Relaxed crystal structures

Li3MgGa2 (P63/mmc), relaxed in r2SCAN:
{"group": "P6_3/mmc", "cell": {"a": 4.543, "c": 11.57}, "sites": [["Li", "2a", 0, 0, 0], ["Li", "4f", "1/3", "2/3", 0.097], ["Mg", "2b", 0, 0, 0.25], ["Ga", "4f", "1/3", "2/3", 0.6412]]}

TiV2GaC2 (P63/mmc), relaxed in r2SCAN:
{"group": "P6_3/mmc", "cell": {"a": 2.965, "c": 17.771}, "sites": [["Ti", "2a", 0, 0, 0], ["V", "4f", "1/3", "2/3", 0.1327], ["Ga", "2b", 0, 0, 0.25], ["C", "4f", "1/3", "2/3", 0.5742]]}
